Relaxed surfaces of CdGeN2 (Pna21)

Miller indices refer to the conventional cell with roughly a = 5.6 Å, b = 6.9 Å, c = 5.3 Å. A slab's termination, or an adsorbate's site, needn't be the most stable one. Unless it was free, the lattice is the bulk crystal's, which may come from another functional.

A (100) slab (8 Cd, 8 Ge and 16 N atoms), relaxed in r2SCAN+rVV10:
32
Lattice="5.4117 0 0 0 6.8771 0 0 0 24.0419" pbc="T T F"
N 4.941 5.819 7.133
Cd 2.811 6.001 7.393
N 4.535 2.783 7.653
Ge 2.798 2.66 7.869
Cd 5.377 0.803 8.122
N 1.802 4.13 8.057
Ge 5.347 4.382 8.13
N 2.186 1.063 8.47
N 4.929 4.493 10
Ge 2.702 0.822 10.29
Cd 2.688 4.318 10.275
N 4.532 0.618 10.354
N 1.817 6.224 10.917
Cd 5.382 2.561 10.997
Ge 5.384 5.994 10.987
N 2.214 2.344 11.246
N 4.919 5.782 12.796
Cd 2.676 6 13.045
Ge 2.678 2.556 13.055
N 4.523 2.785 13.125
N 1.826 4.056 13.688
Cd 5.394 0.88 13.767
Ge 5.408 4.261 13.752
N 2.223 1.054 14.042
N 4.892 4.502 15.572
Ge 2.641 0.944 15.912
Cd 2.671 4.242 15.92
N 4.508 0.692 15.985
Ge 0.092 6.099 16.173
N 1.829 6.221 16.389
Cd 0.105 2.563 16.648
N 2.235 2.381 16.909

A (010) slab (8 Cd, 8 Ge and 16 N atoms), relaxed in r2SCAN+rVV10:
32
Lattice="5.4117 0 0 0 5.593 0 0 0 26.8605" pbc="T T F"
N 2.244 3.355 7.101
Cd 0.095 3.332 7.401
N 4.517 5.312 7.645
Ge 2.774 4.918 7.724
N 1.808 0.309 8.917
Ge 5.37 0.399 9.124
Cd 2.692 2.334 9.066
N 4.923 2.192 9.323
N 4.916 4.987 10.64
Ge 5.397 3.19 10.83
Cd 2.668 5.18 10.909
N 1.83 3.083 11.047
N 4.531 2.551 12.334
Cd 5.374 0.461 12.575
Ge 2.688 2.46 12.556
N 2.205 0.676 12.812
N 2.205 3.473 14.049
Cd 5.374 3.258 14.286
Ge 2.688 5.256 14.304
N 4.531 5.347 14.526
N 1.83 0.287 15.813
Ge 5.397 0.394 16.03
Cd 2.668 2.383 15.952
N 4.916 2.19 16.22
N 4.923 4.988 17.537
Ge 5.37 3.196 17.736
Cd 2.692 5.13 17.795
N 1.808 3.106 17.943
Ge 2.774 2.121 19.137
N 4.517 2.516 19.215
Cd 0.095 0.535 19.459
N 2.244 0.559 19.759

A (120) slab (16 Cd, 16 Ge and 32 N atoms), relaxed in r2SCAN+rVV10:
64
Lattice="5.4117 0 0 0 13.1309 0 0 0 24.7293" pbc="T T F"
N 1.872 13.005 7.104
N 2.216 3.532 7.293
Cd 0.114 3.192 7.559
N 1.84 9.504 7.613
Cd 0.076 6.435 7.658
N 2.219 6.513 7.761
Ge 0.29 12.954 7.786
Ge 0.123 9.717 7.851
Cd 2.699 1.622 8.185
N 4.883 11.355 8.221
N 4.516 8.331 8.34
Cd 2.706 11.418 8.342
Ge 2.643 4.845 8.453
Ge 2.657 8.109 8.48
N 4.872 1.247 8.563
N 4.499 4.824 8.762
N 1.798 4.671 10.144
N 2.216 8.246 10.313
N 1.805 1.136 10.426
Ge 5.383 1.372 10.384
Ge 5.381 4.614 10.389
Cd 5.389 7.917 10.486
Cd 5.399 11.29 10.55
N 2.22 11.302 10.648
N 4.888 2.986 11.138
N 4.504 0.032 11.299
Cd 2.639 3.012 11.354
Cd 2.65 6.293 11.375
Ge 2.682 9.668 11.407
Ge 2.659 12.964 11.393
N 4.882 6.019 11.522
N 4.525 9.611 11.689
N 1.819 9.448 13.04
N 2.176 13.039 13.207
Ge 5.365 6.094 13.337
Ge 5.388 9.39 13.323
Cd 5.345 2.915 13.376
N 1.798 5.895 13.43
Cd 5.356 12.765 13.354
N 2.182 2.941 13.591
N 4.926 7.757 14.081
Cd 2.693 7.769 14.18
Cd 2.684 11.141 14.243
Ge 2.675 1.314 14.34
Ge 2.677 4.556 14.345
N 4.511 4.791 14.304
N 4.922 10.813 14.417
N 4.504 1.256 14.586
N 1.793 1.103 15.967
N 2.166 4.68 16.167
Ge 5.362 10.949 16.249
Ge 5.349 1.083 16.276
Cd 0 7.64 16.387
N 1.811 10.727 16.389
Cd 5.404 4.306 16.544
N 2.177 7.703 16.508
Ge 2.996 6.105 16.943
Ge 2.829 9.341 16.878
N 4.925 12.545 16.968
N 4.545 9.554 17.116
Cd 2.782 12.623 17.071
Cd 2.82 2.736 17.17
N 4.922 2.395 17.437
N 4.578 6.054 17.626

A (100) slab (12 Cd, 12 Ge and 24 N atoms), relaxed in r2SCAN+rVV10 with the first 20 atoms held:
48
Lattice="5.4117 0 0 0 6.8771 0 0 0 29.6349" pbc="T T F"
Cd 5.391 2.588 11.06
N 2.223 2.356 11.259
N 4.929 5.795 12.783
Ge 2.702 2.576 13.048
Cd 2.685 6.026 12.982
N 4.544 2.8 13.153
N 1.838 4.077 13.686
Ge 5.408 4.301 13.79
Cd 5.391 0.851 13.856
N 2.223 1.082 14.055
N 4.929 4.521 15.579
Ge 2.702 0.863 15.845
Cd 2.685 4.289 15.778
N 4.544 0.639 15.949
N 1.838 6.238 16.482
Ge 5.408 6.015 16.587
Cd 5.391 2.588 16.653
N 2.223 2.356 16.852
N 4.929 5.795 18.376
Cd 2.685 6.026 18.575
N 4.961 5.849 7.143
Cd 2.83 6.026 7.388
N 4.553 2.809 7.638
Ge 2.817 2.686 7.86
Cd 5.394 0.835 8.13
N 1.82 4.154 8.053
Ge 5.362 4.405 8.133
N 2.204 1.091 8.465
N 4.944 4.505 10.001
Ge 2.718 0.848 10.28
Cd 2.702 4.329 10.265
N 4.547 0.647 10.354
N 1.827 6.244 10.894
Ge 5.391 6.014 10.982
Ge 2.685 2.576 18.653
N 4.533 2.806 18.741
N 1.841 4.085 19.28
Cd 5.408 0.891 19.37
Ge 0.012 4.287 19.354
N 2.238 1.067 19.634
N 4.91 4.53 21.17
Ge 2.656 0.966 21.502
Cd 2.688 4.274 21.505
N 4.526 0.716 21.581
Ge 0.111 6.124 21.775
N 1.847 6.248 21.996
Cd 0.124 2.587 22.247
N 2.255 2.41 22.492
